Relaxed structures: Fm-3m TiC(100) on P-3m1 CaMg2As2(0001)

9 cells of TiC(100) on 5 of CaMg2As2(0001), with [001] along [11-20]; the film is strained by +0.2% and −3.6% in the plane and +1.0% along its normal. The learned potential PET-MAD placed the film on the substrate, for up to three pairs of terminations. DFT then relaxed up to 6 Å on each side of the interface, with the rest of the substrate held and the rest of the film rigid, and the same atoms of each slab alone.

The interface (30 As, 54 C, 15 Ca, 30 Mg and 54 Ti atoms), relaxed in r2SCAN+rVV10:
183
Lattice="4.3354 0 0 -2.1677 18.773 0 0 0 46.08" pbc="T T F"
Mg 2.165 1.256 6.794
Mg -0.003 5.011 6.794
Mg 2.165 8.765 6.794
Mg -0.003 12.52 6.794
Mg 2.165 16.274 6.794
As -0.002 2.506 7.413
As 2.166 6.261 7.413
As -0.002 10.015 7.413
As 2.166 13.77 7.413
As -0.002 17.525 7.413
Ca 0.003 0.004 9.248
Ca 2.171 3.759 9.248
Ca 0.004 7.513 9.248
Ca 2.171 11.268 9.248
Ca 0.003 15.023 9.248
As 2.168 1.251 10.995
As 0 5.006 10.995
As 2.168 8.76 10.995
As 0 12.515 10.995
As 2.168 16.269 10.995
Mg 0 2.503 11.814
Mg 2.168 6.258 11.814
Mg 0 10.012 11.814
Mg 2.168 13.767 11.814
Mg 0 17.521 11.814
Mg 2.168 1.252 13.716
Mg 0 5.006 13.716
Mg 2.168 8.761 13.716
Mg 0 12.515 13.716
Mg 2.168 16.27 13.716
As 0 2.503 14.534
As 2.168 6.258 14.534
As 0 10.012 14.534
As 2.168 13.767 14.534
As 0 17.521 14.534
Ca 0 0 16.314
Ca 2.168 3.755 16.314
Ca 0 7.509 16.314
Ca 2.168 11.264 16.314
Ca 0 15.018 16.314
As 2.168 1.252 18.094
As 0 5.006 18.094
As 2.168 8.761 18.094
As 0 12.515 18.094
As 2.168 16.27 18.094
Mg 0 2.503 18.913
Mg 2.168 6.258 18.913
Mg 0 10.012 18.913
Mg 2.168 13.767 18.913
Mg 0 17.521 18.913
Mg 2.168 1.252 20.815
Mg 0 5.006 20.815
Mg 2.168 8.761 20.815
Mg 0 12.515 20.815
Mg 2.168 16.27 20.815
As 0 2.512 21.568
As 2.168 13.777 21.57
As 0 17.538 21.615
As 2.167 6.288 21.651
As 0 9.972 21.738
Ca 2.167 3.674 23.317
Ca 2.167 11.469 23.324
Ca 0 0.05 23.415
Ca -0.001 7.354 23.377
Ca 0.001 15.115 23.387
As -0.001 12.652 24.926
As -0.003 4.968 24.96
As 2.167 1.362 25.09
As 2.17 16.24 25.172
Mg 0.004 17.62 25.791
Mg -0.002 2.549 26.044
Mg 2.166 13.683 26.045
Mg 2.164 5.491 26.194
Mg -0.004 10.565 26.252
As 2.164 8.775 26.481
C -0.005 2.668 28.309
C 2.163 4.805 28.314
C 2.163 13.159 28.28
C -0.005 11.032 28.391
C -0.005 15.246 28.449
C 2.162 0.561 28.463
Ti 2.163 2.655 28.468
Ti -0.004 4.797 28.469
C -0.004 6.863 28.489
C 2.163 8.952 28.485
Ti 2.163 11.07 28.539
Ti -0.005 13.154 28.459
Ti 2.163 15.278 28.52
C 2.161 17.317 28.523
Ti -0.006 0.575 28.574
Ti 2.163 6.867 28.611
Ti -0.005 8.919 28.554
Ti -0.006 17.298 28.688
C -0.005 0.625 30.647
Ti -0.005 2.704 30.641
C 2.163 2.704 30.574
C -0.005 4.773 30.588
C 2.163 6.866 30.643
C -0.005 8.961 30.629
Ti -0.005 11.059 30.648
C 2.163 11.055 30.588
C -0.005 13.133 30.582
C 2.163 15.208 30.634
Ti 2.162 0.625 30.693
Ti 2.163 4.765 30.658
Ti -0.005 6.855 30.675
Ti 2.163 8.964 30.668
Ti 2.163 13.149 30.654
Ti -0.005 15.202 30.675
C -0.006 17.3 30.697
Ti 2.162 17.302 30.719
Ti -0.005 0.626 32.829
C 2.163 0.625 32.815
C -0.005 2.706 32.796
Ti 2.163 2.706 32.827
Ti -0.005 4.782 32.817
C 2.162 4.786 32.791
C -0.005 6.871 32.812
Ti 2.163 6.87 32.829
Ti -0.005 8.963 32.818
C 2.163 8.962 32.804
C -0.005 11.046 32.795
Ti 2.163 11.049 32.825
Ti -0.005 13.126 32.82
C 2.163 13.125 32.791
C -0.005 15.209 32.817
Ti 2.163 15.211 32.829
Ti -0.005 17.301 32.846
C 2.162 17.301 32.827
C -0.004 0.615 34.999
Ti 2.162 0.616 34.988
Ti -0.006 2.702 34.988
C 2.163 2.701 34.999
C -0.005 4.787 34.999
Ti 2.162 4.788 34.988
Ti -0.006 6.874 34.988
C 2.163 6.872 34.999
C -0.005 8.958 34.999
Ti 2.162 8.96 34.988
Ti -0.006 11.045 34.988
C 2.163 11.044 34.999
C -0.004 13.13 34.999
Ti 2.162 13.131 34.988
Ti -0.006 15.217 34.988
C 2.163 15.216 34.999
C -0.005 17.302 34.999
Ti 2.162 17.303 34.988
Ti -0.005 0.616 37.149
Ti 2.162 2.701 37.149
Ti -0.005 4.787 37.149
Ti 2.162 6.873 37.149
Ti -0.005 8.959 37.149
Ti 2.162 11.045 37.149
Ti -0.005 13.131 37.149
Ti 2.162 15.217 37.149
Ti -0.005 17.303 37.149
C 2.162 0.615 37.169
C -0.006 2.701 37.169
C 2.162 4.787 37.169
C -0.006 6.873 37.169
C 2.162 8.959 37.169
C -0.006 11.045 37.169
C 2.162 13.13 37.169
C -0.006 15.216 37.169
C 2.162 17.302 37.169
Ti 2.163 0.615 39.258
Ti -0.005 2.701 39.258
Ti 2.163 4.787 39.258
Ti -0.005 6.872 39.258
Ti 2.163 8.958 39.258
Ti -0.005 11.044 39.258
Ti 2.163 13.13 39.258
Ti -0.005 15.216 39.258
Ti 2.163 17.302 39.258
C -0.005 0.616 39.365
C 2.163 2.701 39.365
C -0.005 4.787 39.365
C 2.163 6.873 39.365
C -0.005 8.959 39.365
C 2.163 11.045 39.365
C -0.005 13.131 39.365
C 2.163 15.217 39.365
C -0.005 17.303 39.365

The strained slab of Fm-3m TiC(100) alone (54 C and 54 Ti atoms), relaxed in r2SCAN+rVV10:
108
Lattice="4.3354 0 0 -2.1677 18.773 0 0 0 24" pbc="T T F"
C 2.162 0.654 6.526
C -0.006 2.74 6.526
C 2.162 4.826 6.526
C -0.006 6.912 6.526
C 2.162 8.997 6.526
C -0.006 11.083 6.526
C 2.162 13.169 6.526
C -0.006 15.255 6.526
C 2.162 17.341 6.526
Ti -0.006 0.653 6.632
Ti 2.162 2.739 6.632
Ti -0.006 4.825 6.632
Ti 2.162 6.911 6.632
Ti -0.005 8.997 6.632
Ti 2.162 11.083 6.632
Ti -0.005 13.169 6.632
Ti 2.162 15.255 6.632
Ti -0.006 17.341 6.632
C -0.005 0.653 8.724
C 2.162 2.74 8.724
C -0.005 4.825 8.724
C 2.162 6.911 8.724
C -0.005 8.997 8.724
C 2.162 11.083 8.724
C -0.005 13.169 8.724
C 2.162 15.255 8.724
C -0.005 17.341 8.724
Ti 2.162 0.653 8.76
Ti -0.006 2.739 8.76
Ti 2.162 4.825 8.76
Ti -0.006 6.911 8.76
Ti 2.162 8.997 8.76
Ti -0.006 11.083 8.76
Ti 2.162 13.169 8.76
Ti -0.006 15.255 8.76
Ti 2.162 17.341 8.76
Ti -0.005 0.653 10.919
C 2.162 0.653 10.902
C -0.006 2.739 10.902
Ti 2.162 2.739 10.919
Ti -0.005 4.825 10.919
C 2.162 4.825 10.902
C -0.006 6.911 10.902
Ti 2.162 6.911 10.919
Ti -0.005 8.997 10.919
C 2.162 8.997 10.902
C -0.006 11.083 10.902
Ti 2.162 11.083 10.919
Ti -0.005 13.169 10.919
C 2.162 13.169 10.902
C -0.006 15.255 10.902
Ti 2.162 15.254 10.919
Ti -0.005 17.34 10.919
C 2.162 17.34 10.902
C -0.005 0.653 13.096
Ti 2.162 0.654 13.085
Ti -0.006 2.74 13.085
C 2.163 2.738 13.096
C -0.005 4.824 13.096
Ti 2.162 4.825 13.085
Ti -0.006 6.911 13.085
C 2.163 6.91 13.096
C -0.005 8.996 13.096
Ti 2.162 8.997 13.085
Ti -0.006 11.083 13.085
C 2.163 11.082 13.096
C -0.005 13.168 13.096
Ti 2.162 13.169 13.085
Ti -0.006 15.255 13.085
C 2.163 15.254 13.096
C -0.005 17.34 13.096
Ti 2.162 17.341 13.085
Ti -0.006 0.653 15.246
Ti 2.162 2.739 15.246
Ti -0.006 4.825 15.246
Ti 2.162 6.911 15.246
Ti -0.006 8.997 15.246
Ti 2.162 11.083 15.246
Ti -0.006 13.169 15.246
Ti 2.162 15.255 15.246
Ti -0.006 17.34 15.246
C 2.161 0.653 15.266
C -0.006 2.739 15.266
C 2.161 4.825 15.266
C -0.006 6.911 15.266
C 2.161 8.996 15.266
C -0.006 11.082 15.266
C 2.161 13.168 15.266
C -0.006 15.254 15.266
C 2.161 17.34 15.266
Ti 2.163 0.653 17.355
Ti -0.005 2.738 17.355
Ti 2.163 4.824 17.355
Ti -0.005 6.91 17.355
Ti 2.163 8.996 17.355
Ti -0.005 11.082 17.355
Ti 2.162 13.168 17.355
Ti -0.005 15.254 17.355
Ti 2.163 17.34 17.355
C -0.005 0.653 17.462
C 2.162 2.739 17.462
C -0.005 4.825 17.462
C 2.162 6.911 17.462
C -0.005 8.997 17.462
C 2.162 11.083 17.462
C -0.005 13.169 17.462
C 2.162 15.255 17.462
C -0.005 17.34 17.462
